Relaxed point defects in Ca4HfTiO8 (Pnnm)

Each is one defect in a periodic cell, named by the atoms that it adds and removes. Nearby atoms may have rearranged, and its site needn't be the most stable one. Unless it was free, the lattice is the bulk crystal's, which may come from another functional.

O in place of one Ti atom (Ca32Hf8O65Ti7, charge -1, atomic moments summing to 0.8 μB), loosely relaxed in r2SCAN:
112
Lattice="0 9.6908 -6.4074 0 -9.6908 -6.4074 -11.3639 0 -6.4074" pbc="T T T"
O -10.04 0.292 -17.633
O -10.585 -0.099 -16.327
O -10.539 -1.556 -16.164
O -9.306 2.933 -16.027
O -6.893 -0.432 -14.492
O -4.41 0.452 -14.474
Ca -10.958 -6.604 -14.408
O -9.811 -4.381 -14.366
Ca -8.907 -1.583 -14.393
Ca -8.064 1.8 -14.408
O -9.77 5.26 -14.363
Ca -10.916 3.041 -14.349
O -9.757 0.518 -13.837
Ti -8.553 -4.819 -12.952
Ti -8.482 4.845 -12.948
O -10.611 7.785 -12.853
O -9.242 -6.636 -12.809
O -7.814 -3.044 -12.825
O -10.619 -1.912 -12.805
O -4.945 -1.892 -12.839
Hf -5.724 -0.017 -12.78
O -6.432 1.889 -12.812
O -3.556 3.012 -12.815
O -9.233 3.133 -12.744
O -1.614 -0.508 -11.641
Ca -10.976 -6.539 -11.252
Ca -8.852 7.859 -11.3
Ca -8.077 -7.923 -11.198
Ca -5.258 -6.585 -11.232
O -7.233 -5.297 -11.217
O -9.824 -4.406 -11.236
O -4.118 -4.398 -11.239
Ca -6.122 -3.118 -11.233
Ca -3.329 -1.832 -11.223
Ca -8.962 -1.741 -11.207
O -7.004 -0.46 -11.23
Ca -2.465 1.615 -11.234
Ca -8.173 1.697 -11.234
Ca -5.282 3.074 -11.218
Ca -10.982 3.167 -11.187
O -7.223 4.443 -11.229
O -4.119 5.235 -11.249
O -9.841 5.398 -11.157
Ca -6.045 6.573 -11.219
O -4.491 0.433 -11.141
O -10.091 0.424 -11.011
Hf -8.542 -4.853 -9.712
Hf -8.521 4.868 -9.699
Ti -5.622 -9.671 -9.567
O -6.378 -7.884 -9.624
O -3.593 -6.726 -9.612
Hf -2.826 -4.846 -9.643
O -7.775 -2.981 -9.614
O -2.065 -2.943 -9.606
O -10.643 -1.839 -9.592
O -5.009 -1.808 -9.612
Ti -11.335 0.015 -9.636
Ti -5.673 0.014 -9.577
O -6.457 1.788 -9.622
O -0.869 2.051 -9.608
O -3.604 2.911 -9.61
O -9.285 2.99 -9.612
Hf -2.834 4.797 -9.649
O -7.758 6.758 -9.599
O -4.933 7.898 -9.622
O -4.48 0.444 -8.09
Ca -2.42 -7.945 -8.024
Ca -5.245 -6.6 -8
O -7.257 -5.307 -7.963
O -1.574 -5.277 -7.965
O -4.111 -4.421 -7.964
Ca -6.087 -3.098 -8.018
Ca -0.45 -2.997 -7.975
Ca -3.279 -1.761 -8.009
Ca -8.95 -1.717 -8.044
O -6.978 -0.447 -8.032
O -10.097 0.439 -8.033
Ca -2.443 1.639 -7.963
Ca -8.149 1.728 -8.032
Ca -5.28 3.068 -8.009
O -7.272 4.426 -7.951
O -1.568 4.375 -7.972
O -4.119 5.232 -7.97
Ca -0.4 6.539 -8.028
Ca -6.094 6.6 -8.015
Ca -3.225 7.957 -8.009
O -1.507 -0.462 -7.621
Ti -2.841 4.811 -6.473
O -2.134 6.58 -6.457
Hf -0.167 9.616 -6.49
O -0.727 -7.805 -6.4
Ti -2.838 -4.867 -6.438
O -7.756 -3.055 -6.441
O -2.137 -3.09 -6.388
O -4.922 -1.883 -6.402
Hf -5.726 -0.014 -6.378
Hf -0.009 0.012 -6.392
O -6.451 1.887 -6.417
O -3.568 3.014 -6.406
O -0.748 1.928 -6.349
Ca -0.467 6.67 -4.862
O -1.567 -5.284 -4.846
Ca -0.419 -3.086 -4.802
Ca -3.21 -1.704 -4.808
O -6.973 -0.431 -4.791
O -4.411 0.442 -4.78
Ca -2.414 1.72 -4.777
O -1.574 4.43 -4.836
O -1.254 -0.437 -4.645
O -2.102 -2.996 -3.2
O -0.724 1.839 -3.185
O -1.314 -0.439 -1.716

O in place of one Ti atom (Ca32Hf8O65Ti7, charge -3, atomic moments summing to 0.9 μB), loosely relaxed in r2SCAN:
112
Lattice="0 9.6908 -6.4074 0 -9.6908 -6.4074 -11.3639 0 -6.4074" pbc="T T T"
Hf -11.358 -0.007 -19.188
O -9.85 0.423 -17.958
O -10.23 -2.717 -16.025
O -9.246 2.907 -16.019
O -6.884 -0.461 -14.496
Ca -10.944 -6.622 -14.404
Ca -8.931 -1.669 -14.409
O -4.372 0.431 -14.415
Ca -8.061 1.721 -14.423
O -9.794 5.244 -14.428
Ca -10.816 3.057 -14.325
O -9.836 -4.498 -14.185
O -9.851 0.426 -14.084
Ti -8.436 -4.883 -12.874
Hf -11.359 -0.01 -12.855
O -9.169 -6.664 -12.814
O -7.788 -3.022 -12.818
O -10.618 -1.928 -12.803
O -4.918 -1.908 -12.825
Hf -5.671 -0.019 -12.835
O -6.428 1.865 -12.803
O -9.156 3.022 -12.81
O -3.586 3.013 -12.817
Ti -8.436 4.809 -12.774
O -10.619 7.765 -12.835
O -1.535 -0.467 -11.601
O -9.845 5.187 -11.455
Ca -10.838 -6.623 -11.291
O -4.116 -4.421 -11.252
Ca -2.489 1.608 -11.284
O -7.28 4.461 -11.28
Ca -8.068 -7.963 -11.21
Ca -5.26 -6.606 -11.224
O -7.213 -5.286 -11.241
O -9.808 -4.443 -11.191
Ca -6.113 -3.118 -11.225
Ca -3.274 -1.797 -11.212
Ca -8.952 -1.737 -11.213
O -6.967 -0.456 -11.178
Ca -8.151 1.757 -11.191
Ca -10.944 3.063 -11.226
Ca -5.308 3.102 -11.216
O -4.092 5.215 -11.219
Ca -6.06 6.564 -11.22
Ca -8.934 8.023 -11.23
O -4.475 0.412 -11.147
O -10.095 0.459 -11.094
O -6.343 -7.913 -9.613
O -3.596 -6.746 -9.614
Hf -2.83 -4.863 -9.593
Hf -8.552 -4.847 -9.617
O -7.765 -2.964 -9.614
O -2.072 -2.965 -9.617
O -10.628 -1.834 -9.614
O -4.998 -1.817 -9.615
Ti -11.359 -0.007 -9.614
Ti -5.726 -0.026 -9.637
O -0.816 1.697 -9.63
O -6.445 1.784 -9.614
O -3.655 2.883 -9.622
O -9.293 3.128 -9.612
O -1.03 3.095 -9.576
Hf -2.778 4.716 -9.597
Hf -8.868 5.16 -9.624
O -7.627 6.734 -9.613
O -4.879 7.89 -9.613
O -4.47 0.418 -8.073
O -10.095 0.461 -8.133
Ca -2.399 -7.968 -8.024
Ca -5.258 -6.601 -8.003
O -7.214 -5.285 -7.976
O -1.577 -5.3 -7.99
O -4.127 -4.417 -7.998
Ca -6.112 -3.116 -8.005
Ca -0.405 -3.106 -7.99
Ca -3.276 -1.796 -8.017
Ca -8.95 -1.734 -8.017
O -6.973 -0.454 -8.038
Ca -2.479 1.604 -7.953
Ca -8.152 1.761 -8.031
Ca -5.298 3.091 -8.016
O -4.096 5.207 -8.015
Ca -6.056 6.558 -8.008
Ca -0.378 6.563 -8.007
Ca -3.182 7.957 -8.01
O -7.275 4.451 -7.936
O -1.543 4.459 -7.828
O -1.529 -0.471 -7.635
O -0.746 -7.773 -6.406
Ti -2.837 -4.866 -6.387
O -2.16 -3.087 -6.407
O -7.789 -3.021 -6.409
O -4.919 -1.904 -6.402
Hf -5.677 -0.019 -6.431
O -6.431 1.868 -6.421
O -0.746 1.914 -6.413
O -3.579 3.006 -6.41
Ti -2.841 4.819 -6.379
O -2.154 6.597 -6.421
O -1.554 -5.237 -4.994
Ca -0.384 -3.125 -4.818
Ca -3.186 -1.735 -4.811
O -4.385 0.43 -4.798
Ca -2.399 1.72 -4.793
O -1.586 4.386 -4.835
Ca -0.404 6.58 -4.837
O -6.883 -0.462 -4.728
O -1.259 -0.442 -4.681
O -2.066 -3.061 -3.209
Ti -5.653 -0.032 -3.231
O -0.729 1.841 -3.205
O -1.256 -0.441 -1.735

Ca in place of one O atom (Ca33Hf8O63Ti8, charge +2), loosely relaxed in r2SCAN:
112
Lattice="0 9.6908 -6.4074 0 -9.6908 -6.4074 -11.3639 0 -6.4074" pbc="T T T"
Ca -8.749 0.218 -16.096
O -9.248 2.842 -16.057
O -10.529 -1.649 -16.046
O -6.998 -0.409 -14.51
O -4.417 0.457 -14.482
Ca -10.985 -6.592 -14.444
O -9.772 -4.325 -14.374
Ca -10.962 3.006 -14.426
O -9.796 5.221 -14.384
Ca -8.961 -1.946 -14.314
O -9.945 0.527 -14.254
Ca -7.996 2.032 -14.26
O -9.29 -6.599 -12.884
Ti -8.573 -4.817 -12.943
Ti -8.55 4.843 -12.917
O -10.636 7.804 -12.871
O -7.787 -3.078 -12.778
O -10.628 -1.903 -12.795
O -4.947 -1.884 -12.844
Hf -11.318 0.016 -12.846
O -6.388 1.898 -12.778
Hf -5.76 -0.032 -12.736
O -9.27 3.083 -12.747
Ca -7.932 -7.55 -11.399
Ca -8.985 7.639 -11.351
O -4.088 -4.395 -11.293
O -1.312 -0.479 -11.272
Ca -2.491 1.763 -11.254
O -4.097 5.289 -11.291
Ca -10.998 -6.617 -11.241
Ca -5.195 -6.584 -11.239
O -7.238 -5.333 -11.221
O -9.825 -4.44 -11.234
Ca -6.096 -3.139 -11.226
Ca -8.947 -1.752 -11.186
Ca -3.306 -1.777 -11.233
O -7.028 -0.449 -11.236
O -4.431 0.413 -11.189
Ca -8.139 1.704 -11.182
Ca -10.993 3.129 -11.225
Ca -5.282 3.103 -11.222
O -7.224 4.416 -11.234
O -9.79 5.351 -11.249
Ca -6.074 6.558 -11.24
O -10.12 0.423 -11.136
Hf -8.56 -4.852 -9.684
Ti -0.375 -0.111 -9.711
Hf -8.484 4.821 -9.695
O -6.458 -7.909 -9.623
O -3.593 -6.717 -9.629
Hf -2.826 -4.829 -9.556
O -7.777 -3.006 -9.617
O -2.063 -2.924 -9.632
O -10.662 -1.811 -9.612
O -4.985 -1.804 -9.633
O -0.797 1.745 -9.644
O -6.418 1.79 -9.624
O -9.308 2.979 -9.623
O -3.616 2.958 -9.63
Hf -2.834 4.831 -9.552
O -7.765 6.739 -9.623
O -4.993 7.926 -9.638
Ti -5.546 -9.625 -9.504
Ti -5.625 0.026 -9.532
Ca -8.926 -1.704 -8.058
O -6.956 -0.436 -8.086
O -10.103 0.44 -8.079
O -4.43 0.414 -8.086
Ca -8.138 1.72 -8.059
Ca -2.429 -7.921 -8.044
Ca -5.231 -6.55 -8.008
O -7.297 -5.354 -7.956
O -1.535 -5.265 -8.03
O -4.131 -4.388 -8.026
Ca -6.086 -3.108 -8.032
Ca -0.444 -3.085 -8
Ca -3.29 -1.765 -8.015
O -1.298 -0.469 -7.981
Ca -2.469 1.758 -8.012
Ca -5.282 3.147 -8.036
O -7.287 4.423 -7.967
O -1.545 4.373 -8.02
O -4.125 5.304 -8.017
Ca -0.405 6.528 -8.034
Ca -6.082 6.595 -8.021
Ca -3.256 7.899 -8.032
O -7.775 -3.093 -6.484
O -6.366 1.92 -6.498
O -0.766 -7.829 -6.426
O -3.564 -6.627 -6.441
O -2.134 -3.052 -6.42
O -4.953 -1.868 -6.402
Hf -5.796 -0.026 -6.367
O -0.777 1.874 -6.406
O -3.554 3.06 -6.427
O -2.117 6.637 -6.44
Ti -2.849 -4.835 -6.312
Ti -2.835 4.847 -6.336
O -1.597 -5.3 -4.886
O -7.215 -0.37 -4.925
O -1.577 4.436 -4.88
Ca -0.421 -3.114 -4.821
Ca -3.258 -1.745 -4.809
O -1.287 -0.443 -4.763
O -4.486 0.454 -4.756
Ca -2.44 1.716 -4.814
Ca -0.444 6.596 -4.848
Ti -0.042 -0.018 -3.32
O -2.089 -2.972 -3.225
O -0.742 1.791 -3.229
O -1.336 -0.434 -1.683
Hf -0.056 -0.022 -0.203

Ca in place of one O atom (Ca33Hf8O63Ti8, charge +4), loosely relaxed in r2SCAN:
112
Lattice="0 9.6908 -6.4074 0 -9.6908 -6.4074 -11.3639 0 -6.4074" pbc="T T T"
Ca -9.671 0.627 -16.268
O -10.648 -1.459 -16.155
O -9.348 2.854 -16.097
Ti -5.534 0.104 -15.809
O -6.905 -0.365 -14.484
Ca -10.926 -6.678 -14.443
O -9.757 -4.398 -14.381
Ca -8.842 -1.748 -14.369
O -4.349 0.469 -14.449
Ca -10.914 3.084 -14.354
O -9.783 5.216 -14.363
Ca -7.926 1.913 -14.32
O -9.78 0.496 -14.115
Ti -8.529 -4.814 -12.969
O -10.609 -1.892 -12.86
O -4.966 -1.901 -12.859
Ti -8.468 4.799 -12.904
O -9.259 -6.629 -12.811
O -7.806 -3.061 -12.817
Hf -11.284 0.02 -12.844
O -6.356 1.907 -12.78
O -9.234 3.069 -12.762
O -10.598 7.88 -12.805
Hf -5.723 -0.024 -12.696
O -1.513 -0.579 -11.44
Ca -7.8 -7.508 -11.318
Ca -11.006 -6.403 -11.317
O -4.034 -4.341 -11.288
Ca -3.393 -1.889 -11.27
O -7.03 -0.462 -11.253
Ca -2.468 1.714 -11.273
O -7.219 4.385 -11.25
O -4.099 5.249 -11.281
Ca -8.892 7.647 -11.304
Ca -5.149 -6.539 -11.238
O -7.216 -5.278 -11.184
O -9.841 -4.379 -11.213
Ca -6.138 -3.109 -11.223
Ca -8.948 -1.763 -11.2
O -10.115 0.433 -11.156
O -4.412 0.407 -11.153
Ca -8.11 1.696 -11.195
Ca -10.962 3.118 -11.217
Ca -5.25 3.061 -11.205
O -9.775 5.336 -11.201
Ca -6.04 6.485 -11.212
O -0.536 1.223 -9.75
Hf -8.565 -4.802 -9.671
Ti -0.902 -0.624 -9.669
Hf -8.483 4.8 -9.683
O -6.32 -7.829 -9.587
O -3.539 -6.636 -9.629
Hf -2.759 -4.805 -9.566
O -7.801 -2.978 -9.6
O -1.905 -2.719 -9.618
O -10.652 -1.778 -9.595
O -4.995 -1.819 -9.613
O -6.396 1.79 -9.613
O -9.275 2.944 -9.619
O -3.525 2.914 -9.634
Hf -2.808 4.824 -9.566
O -7.75 6.713 -9.606
O -5.013 7.938 -9.637
Ti -5.608 0.026 -9.491
Ca -2.419 -7.859 -8.058
O -6.959 -0.424 -8.093
O -10.169 0.457 -8.064
O -1.488 4.335 -8.089
Ca -0.372 6.499 -8.074
Ca -5.214 -6.497 -7.99
O -7.282 -5.346 -7.974
O -1.488 -5.281 -8.05
O -4.064 -4.33 -8.02
Ca -6.112 -3.097 -8.022
Ca -8.919 -1.665 -8.024
O -4.445 0.409 -8.042
Ca -8.113 1.711 -8.028
Ca -2.452 1.749 -7.995
Ca -5.245 3.118 -8.042
O -4.085 5.275 -7.991
Ca -6.068 6.573 -8.02
Ca -3.279 7.879 -8.044
Ca -0.382 -3.226 -7.901
Ca -3.39 -1.849 -7.933
O -1.464 -0.514 -7.893
O -7.263 4.404 -7.945
O -7.761 -3.103 -6.458
O -6.315 1.962 -6.49
O -2.07 6.604 -6.497
O -0.692 -7.882 -6.358
O -3.523 -6.63 -6.438
O -2.133 -3.061 -6.395
O -0.758 1.866 -6.437
O -3.502 3.06 -6.422
Ti -2.845 4.86 -6.356
Ti -2.869 -4.82 -6.301
O -5.033 -1.862 -6.34
Hf -5.873 -0.004 -6.322
O -7.561 -0.155 -5.1
O -1.589 -5.281 -4.879
O -1.545 4.461 -4.863
Ca -0.393 6.497 -4.946
Ca -0.44 -3.022 -4.811
Ca -3.286 -1.689 -4.787
O -1.247 -0.45 -4.782
Ca -2.44 1.696 -4.817
O -4.529 0.451 -4.75
Ti -0.001 0.01 -3.37
O -2.093 -2.975 -3.226
O -0.735 1.797 -3.246
O -1.417 -0.438 -1.776
Hf -0.224 -0.102 -0.322

Ca in place of one O atom (Ca33Hf8O63Ti8, charge +3, atomic moments summing to 0.8 μB), loosely relaxed in r2SCAN:
112
Lattice="0 9.6908 -6.4074 0 -9.6908 -6.4074 -11.3639 0 -6.4074" pbc="T T T"
Ca -9.92 0.612 -16.282
O -10.652 -1.605 -16.117
O -9.341 2.828 -16.103
Ti -5.525 0.096 -15.813
O -6.891 -0.386 -14.488
O -4.341 0.464 -14.452
Ca -10.916 -6.662 -14.445
O -9.75 -4.415 -14.38
Ca -8.869 -1.747 -14.389
Ca -10.934 3.071 -14.374
O -9.784 5.21 -14.372
Ca -7.945 1.876 -14.344
O -9.803 0.491 -14.137
Ti -8.52 -4.826 -12.956
Ti -8.475 4.789 -12.902
O -9.255 -6.64 -12.803
O -7.799 -3.071 -12.82
O -10.596 -1.895 -12.842
O -4.95 -1.897 -12.847
Hf -11.295 0.015 -12.846
O -6.361 1.902 -12.794
O -9.233 3.056 -12.779
O -10.588 7.883 -12.812
Hf -5.719 -0.022 -12.699
O -1.471 -0.527 -11.48
Ca -7.816 -7.561 -11.304
Ca -11.018 -6.388 -11.305
O -4.037 -4.341 -11.287
Ca -3.356 -1.859 -11.259
O -7.025 -0.464 -11.256
Ca -2.454 1.742 -11.267
O -7.214 4.38 -11.256
O -4.098 5.261 -11.286
Ca -8.9 7.644 -11.286
Ca -5.152 -6.54 -11.238
O -7.222 -5.297 -11.197
O -9.831 -4.383 -11.212
Ca -6.123 -3.113 -11.225
Ca -8.941 -1.772 -11.206
O -4.411 0.418 -11.152
Ca -8.103 1.698 -11.207
Ca -10.957 3.123 -11.22
Ca -5.248 3.061 -11.213
O -9.763 5.316 -11.225
Ca -6.043 6.496 -11.224
O -10.099 0.431 -11.145
Ti -11.344 0.017 -9.773
Hf -8.558 -4.82 -9.668
O -0.678 1.41 -9.69
Hf -8.475 4.793 -9.684
O -6.317 -7.843 -9.596
O -3.542 -6.65 -9.629
Hf -2.754 -4.804 -9.566
O -7.792 -2.99 -9.603
O -1.939 -2.798 -9.614
O -10.642 -1.782 -9.59
O -4.99 -1.817 -9.619
Ti -0.969 -0.577 -9.64
O -6.396 1.79 -9.616
O -9.266 2.938 -9.623
O -3.553 2.937 -9.63
Hf -2.815 4.834 -9.564
O -7.736 6.701 -9.609
O -5 7.936 -9.643
Ti -5.599 0.03 -9.494
Ca -2.412 -7.849 -8.055
O -6.953 -0.427 -8.1
O -10.151 0.459 -8.073
O -1.5 4.349 -8.072
Ca -0.369 6.499 -8.067
Ca -5.218 -6.51 -7.996
O -7.28 -5.353 -7.984
O -1.492 -5.285 -8.036
O -4.066 -4.338 -8.013
Ca -6.104 -3.101 -8.024
Ca -8.909 -1.673 -8.019
O -4.439 0.417 -8.05
Ca -8.106 1.713 -8.027
Ca -2.436 1.768 -7.997
Ca -5.242 3.123 -8.037
O -4.09 5.293 -7.99
Ca -6.07 6.591 -8.018
Ca -3.271 7.878 -8.036
Ca -0.359 -3.189 -7.941
Ca -3.366 -1.835 -7.949
O -7.257 4.4 -7.947
O -1.46 -0.494 -7.803
O -7.763 -3.112 -6.46
O -6.32 1.958 -6.483
O -2.062 6.614 -6.481
O -0.664 -7.865 -6.364
O -3.526 -6.625 -6.44
O -2.122 -3.06 -6.403
O -5.018 -1.863 -6.356
O -0.743 1.879 -6.414
O -3.507 3.071 -6.419
Ti -2.864 -4.813 -6.314
Hf -5.864 -0.01 -6.331
Ti -2.833 4.864 -6.349
O -7.536 -0.189 -5.112
O -1.594 -5.273 -4.875
O -1.543 4.459 -4.866
Ca -0.379 6.529 -4.903
Ca -0.434 -3.025 -4.811
Ca -3.275 -1.692 -4.801
O -1.238 -0.45 -4.767
O -4.518 0.446 -4.757
Ca -2.434 1.705 -4.816
O -2.089 -2.966 -3.225
O -0.725 1.803 -3.242
O -1.418 -0.43 -1.789
Hf -0.231 -0.101 -0.33

Ca in place of one Hf atom (Ca33Hf7O64Ti8, charge -2), loosely relaxed in r2SCAN:
112
Lattice="0 9.6908 -6.4074 0 -9.6908 -6.4074 -11.3639 0 -6.4074" pbc="T T T"
O -10.02 0.435 -17.35
Ti -11.361 0.003 -16.079
O -10.643 -1.839 -15.988
O -9.271 2.974 -16.015
O -6.936 -0.447 -14.462
O -4.424 0.448 -14.458
Ca -10.971 -6.606 -14.404
O -9.784 -4.419 -14.364
Ca -8.942 -1.716 -14.433
O -10.057 0.444 -14.386
Ca -8.132 1.726 -14.432
Ca -10.946 3.089 -14.402
O -9.774 5.267 -14.388
O -9.23 -6.661 -12.818
Ti -8.542 -4.841 -12.822
O -7.799 -3.048 -12.819
O -10.596 -1.907 -12.818
O -4.913 -1.879 -12.818
Hf -5.675 0.003 -12.815
O -6.458 1.877 -12.817
O -9.219 3.061 -12.817
O -3.592 3.055 -12.818
Ti -8.532 4.864 -12.821
O -10.519 7.647 -12.818
O -7.243 -5.284 -11.256
O -9.783 -4.418 -11.272
O -4.118 -4.405 -11.255
Ca -8.119 -7.947 -11.19
Ca -10.97 -6.604 -11.232
Ca -5.269 -6.594 -11.232
Ca -6.091 -3.094 -11.231
Ca -8.943 -1.717 -11.204
Ca -3.239 -1.741 -11.189
O -6.939 -0.447 -11.175
O -10.063 0.442 -11.243
O -4.422 0.449 -11.177
Ca -8.135 1.724 -11.203
Ca -2.405 1.741 -11.198
Ca -10.947 3.091 -11.23
Ca -5.277 3.096 -11.228
O -7.238 4.416 -11.245
O -9.775 5.268 -11.248
O -4.121 5.275 -11.245
Ca -6.082 6.595 -11.227
Ca -8.955 7.953 -11.199
O -1.338 -0.431 -10.943
O -6.404 -7.895 -9.614
O -3.613 -6.731 -9.619
Hf -8.509 -4.845 -9.617
Hf -2.851 -4.843 -9.617
O -7.747 -2.958 -9.62
O -2.088 -2.972 -9.607
O -10.644 -1.841 -9.647
O -4.956 -1.794 -9.613
Ti -11.361 0.001 -9.561
Ti -5.679 0.002 -9.612
O -6.405 1.795 -9.615
O -0.715 1.843 -9.581
O -9.271 2.975 -9.62
O -3.612 2.959 -9.607
Hf -8.508 4.846 -9.616
Hf -2.852 4.848 -9.614
O -7.747 6.733 -9.608
O -4.956 7.898 -9.614
O -10.02 0.433 -8.285
O -6.938 -0.447 -8.05
O -4.424 0.449 -8.057
Ca -2.404 -7.953 -8.03
Ca -5.277 -6.595 -8
O -7.239 -5.275 -7.983
O -1.585 -5.266 -7.98
O -4.121 -4.415 -7.984
Ca -6.082 -3.095 -8
Ca -0.414 -3.088 -7.997
Ca -8.955 -1.738 -8.031
Ca -3.227 -1.726 -8.024
O -1.305 -0.441 -7.977
Ca -8.121 1.742 -8.039
Ca -2.417 1.717 -8.024
Ca -5.269 3.095 -7.997
O -7.243 4.407 -7.973
O -1.576 4.42 -7.956
O -4.117 5.284 -7.972
Ca -6.09 6.595 -7.996
Ca -0.389 6.606 -7.997
Ca -3.24 7.951 -8.039
O -0.841 -7.646 -6.41
Ti -2.826 -4.864 -6.411
O -7.768 -3.054 -6.411
O -2.141 -3.061 -6.41
O -4.903 -1.876 -6.41
Ca -11.362 0 -6.413
Hf -5.686 -0.002 -6.41
Hf 0 0 -6.412
O -6.446 1.88 -6.411
O -0.763 1.909 -6.409
O -3.561 3.05 -6.41
Ti -2.818 4.843 -6.412
O -2.13 6.663 -6.411
O -1.576 4.42 -4.864
O -1.585 -5.266 -4.841
Ca -0.414 -3.088 -4.824
Ca -3.227 -1.723 -4.796
O -6.938 -0.446 -4.771
O -1.302 -0.442 -4.84
O -4.424 0.449 -4.766
Ca -2.418 1.719 -4.795
Ca -0.389 6.607 -4.824
O -2.089 -2.972 -3.214
Ti -5.679 0.002 -3.205
O -0.717 1.843 -3.239
O -1.341 -0.433 -1.877

Ca in place of one Hf atom (Ca33Hf7O64Ti8, charge -1, atomic moments summing to 0.9 μB), loosely relaxed in r2SCAN:
112
Lattice="0 9.6908 -6.4074 0 -9.6908 -6.4074 -11.3639 0 -6.4074" pbc="T T T"
O -10.028 0.438 -17.373
Ti -11.361 0.003 -16.066
O -10.641 -1.834 -15.998
O -9.275 2.983 -16.006
O -6.939 -0.449 -14.464
O -4.425 0.441 -14.458
Ca -10.949 -6.59 -14.437
O -9.787 -4.416 -14.368
Ca -8.942 -1.716 -14.425
O -10.066 0.444 -14.399
Ca -8.135 1.725 -14.43
Ca -10.949 3.091 -14.397
O -9.78 5.298 -14.374
O -9.252 -6.662 -12.817
Ti -8.548 -4.838 -12.822
O -7.801 -3.054 -12.818
O -10.597 -1.904 -12.818
O -4.911 -1.881 -12.817
Hf -11.363 0 -12.819
Hf -5.684 -0.001 -12.815
O -6.459 1.877 -12.818
O -3.57 3.031 -12.817
O -9.222 3.072 -12.817
Ti -8.523 4.866 -12.822
O -10.512 7.673 -12.819
O -7.251 -5.286 -11.251
O -9.786 -4.415 -11.268
O -4.109 -4.402 -11.251
O -7.243 4.425 -11.25
O -9.781 5.298 -11.262
Ca -8.114 -7.938 -11.189
Ca -10.947 -6.587 -11.198
Ca -5.272 -6.59 -11.233
Ca -6.088 -3.097 -11.231
Ca -3.245 -1.751 -11.188
Ca -8.943 -1.717 -11.211
O -6.941 -0.449 -11.173
O -10.069 0.442 -11.234
O -4.423 0.44 -11.177
Ca -8.137 1.724 -11.206
Ca -2.441 1.719 -11.16
Ca -10.95 3.091 -11.238
Ca -5.283 3.093 -11.23
O -4.117 5.267 -11.25
Ca -6.078 6.598 -11.229
Ca -8.918 7.973 -11.162
O -1.33 -0.437 -10.966
O -6.405 -7.894 -9.611
O -3.616 -6.734 -9.623
Hf -2.853 -4.851 -9.616
Hf -8.507 -4.837 -9.617
O -7.745 -2.954 -9.622
O -2.083 -2.981 -9.598
O -10.642 -1.837 -9.638
O -4.955 -1.795 -9.61
Ti -11.362 0 -9.571
Ti -5.679 0.002 -9.612
O -6.406 1.797 -9.617
O -0.718 1.839 -9.59
O -9.277 2.984 -9.63
O -3.615 2.956 -9.605
Hf -2.853 4.839 -9.615
Hf -8.506 4.854 -9.616
O -7.744 6.737 -9.605
O -4.955 7.895 -9.616
O -10.029 0.439 -8.262
Ca -2.442 -7.972 -8.066
Ca -8.919 -1.716 -8.067
O -6.936 -0.438 -8.05
O -4.421 0.451 -8.058
Ca -5.282 -6.598 -7.999
O -7.244 -5.266 -7.977
O -1.579 -5.296 -7.966
O -4.117 -4.424 -7.978
Ca -6.077 -3.092 -7.998
Ca -0.41 -3.089 -7.99
Ca -3.224 -1.724 -8.021
O -1.294 -0.441 -7.991
Ca -2.417 1.717 -8.017
Ca -8.116 1.753 -8.04
Ca -5.272 3.098 -7.996
O -7.252 4.404 -7.977
O -1.574 4.417 -7.96
O -4.108 5.287 -7.977
Ca -6.088 6.592 -7.995
Ca -0.413 6.589 -8.03
Ca -3.245 7.94 -8.04
O -0.848 -7.672 -6.409
Ti -2.836 -4.865 -6.412
O -2.138 -3.07 -6.41
O -7.79 -3.03 -6.411
O -4.901 -1.876 -6.409
Ca -11.362 0.001 -6.411
Hf -5.676 0.002 -6.409
O -6.448 1.882 -6.411
O -0.763 1.905 -6.41
O -3.558 3.056 -6.41
Ti -2.811 4.84 -6.412
O -2.108 6.664 -6.411
O -1.579 -5.297 -4.855
O -1.573 4.418 -4.86
Ca -0.411 -3.089 -4.831
Ca -3.225 -1.723 -4.798
O -6.936 -0.439 -4.771
O -1.293 -0.442 -4.829
O -4.42 0.451 -4.765
Ca -2.418 1.718 -4.803
Ca -0.412 6.591 -4.791
O -2.085 -2.981 -3.222
Ti -5.679 0.001 -3.205
O -0.719 1.837 -3.23
O -1.332 -0.436 -1.855
